Relaxed surfaces of NbZr2N3O2 (Cmcm)

Miller indices refer to the conventional cell with roughly a = 4.0 Å, b = 10.4 Å, c = 10.5 Å. A slab's termination, or an adsorbate's site, needn't be the most stable one. Unless it was free, the lattice is the bulk crystal's, which may come from another functional.

A (110) slab (18 N, 6 Nb, 12 O and 12 Zr atoms), relaxed in r2SCAN:
48
Lattice="5.6163 0 0 0 10.3429 0 0 0 24.8334" pbc="T T F"
N 1.377 6.078 7.515
N 1.377 9.437 7.515
N 1.82 2.586 7.758
Zr 2.706 0.64 8.141
Zr 2.706 4.532 8.141
Nb 2.202 7.757 8.152
O 3.776 6.412 8.491
O 3.776 9.103 8.491
O 4.689 1.229 8.662
O 4.689 3.942 8.662
Zr 5.606 5.853 9.127
Zr 5.606 9.661 9.127
Nb 0.533 2.586 9.199
N 1.09 7.757 9.675
N 1.527 0.817 9.754
N 1.527 4.355 9.754
N 5.382 6.02 11.281
N 5.382 9.495 11.281
N 0.217 2.586 11.432
Nb 0.715 7.757 11.814
Zr 1.279 0.674 11.883
Zr 1.279 4.498 11.883
O 2.21 6.41 12.309
O 2.21 9.105 12.309
O 3.151 1.238 12.525
O 3.151 3.933 12.525
Nb 4.646 2.586 13.02
Zr 4.083 5.845 12.951
Zr 4.083 9.669 12.951
N 5.145 7.757 13.401
N 5.596 0.848 13.552
N 5.596 4.323 13.552
N 3.835 5.988 15.079
N 3.835 9.526 15.079
N 4.271 2.586 15.158
Nb 4.829 7.757 15.634
Zr 5.371 0.682 15.706
Zr 5.371 4.49 15.706
O 0.672 6.401 16.172
O 0.672 9.114 16.172
O 1.586 1.24 16.342
O 1.586 3.931 16.342
Nb 3.16 2.586 16.682
Zr 2.656 5.811 16.692
Zr 2.656 9.703 16.692
N 3.542 7.757 17.075
N 3.984 0.906 17.318
N 3.984 4.265 17.318

A (100) slab (36 N, 12 Nb, 24 O and 24 Zr atoms), relaxed in r2SCAN:
96
Lattice="10.3429 0 0 0 10.473 0 0 0 25.1512" pbc="T T F"
O 6.399 0.405 7.383
O 9.115 0.405 7.383
O 1.228 10.069 7.383
O 3.944 10.069 7.383
N 2.586 2.534 7.548
N 6.11 3.022 7.487
N 9.405 3.022 7.487
N 0.938 7.451 7.487
N 4.233 7.451 7.487
N 7.757 7.939 7.548
Zr 0.638 1.566 7.558
Zr 4.533 1.566 7.558
Zr 5.81 8.907 7.558
Zr 9.705 8.907 7.558
Nb 7.757 1.979 7.762
Nb 2.586 8.494 7.762
Nb 2.586 3.163 9.371
Nb 7.757 7.31 9.371
N 0.8 2.069 9.502
N 4.371 2.069 9.502
Zr 5.87 3.734 9.47
Zr 9.644 3.734 9.47
O 1.232 4.73 9.461
O 3.939 4.73 9.461
O 6.404 5.743 9.461
O 9.111 5.743 9.461
Zr 0.698 6.739 9.47
Zr 4.473 6.739 9.47
N 5.972 8.404 9.502
N 9.543 8.404 9.502
N 7.757 2.482 9.593
N 2.586 7.991 9.593
N 2.586 2.634 11.54
N 7.757 7.839 11.54
O 6.412 0.479 11.608
O 9.103 0.479 11.608
Zr 0.67 1.502 11.573
Zr 4.501 1.502 11.573
N 6.02 3.137 11.555
N 9.494 3.137 11.555
N 0.849 7.336 11.555
N 4.323 7.336 11.555
Zr 5.842 8.971 11.573
Zr 9.673 8.971 11.573
O 1.24 9.994 11.608
O 3.931 9.994 11.608
Nb 7.757 2.054 11.699
Nb 2.586 8.419 11.699
Nb 2.586 3.182 13.452
O 1.24 4.758 13.543
O 3.931 4.758 13.543
O 6.412 5.715 13.543
O 9.103 5.715 13.543
Nb 7.757 7.291 13.452
N 0.849 2.099 13.596
N 4.323 2.099 13.596
N 7.757 2.602 13.611
Zr 5.842 3.734 13.579
Zr 9.673 3.734 13.579
Zr 0.67 6.739 13.579
Zr 4.501 6.739 13.579
N 2.586 7.871 13.611
N 6.02 8.374 13.596
N 9.494 8.374 13.596
N 2.586 2.754 15.558
N 5.972 3.168 15.65
N 9.543 3.168 15.65
N 0.8 7.305 15.65
N 4.371 7.305 15.65
N 7.757 7.719 15.558
O 6.404 0.507 15.69
O 9.111 0.507 15.69
Zr 0.698 1.503 15.681
Zr 4.473 1.503 15.681
Zr 5.87 8.97 15.681
Zr 9.644 8.97 15.681
O 1.232 9.966 15.69
O 3.939 9.966 15.69
Nb 7.757 2.073 15.781
Nb 2.586 8.4 15.781
Nb 2.586 3.258 17.389
Nb 7.757 7.215 17.389
N 7.757 2.703 17.603
Zr 5.81 3.67 17.593
Zr 9.705 3.67 17.593
Zr 0.638 6.803 17.593
Zr 4.533 6.803 17.593
N 2.586 7.77 17.603
N 0.938 2.214 17.665
N 4.233 2.214 17.665
N 6.11 8.259 17.665
N 9.405 8.259 17.665
O 1.228 4.832 17.768
O 3.944 4.832 17.768
O 6.399 5.641 17.768
O 9.115 5.641 17.768
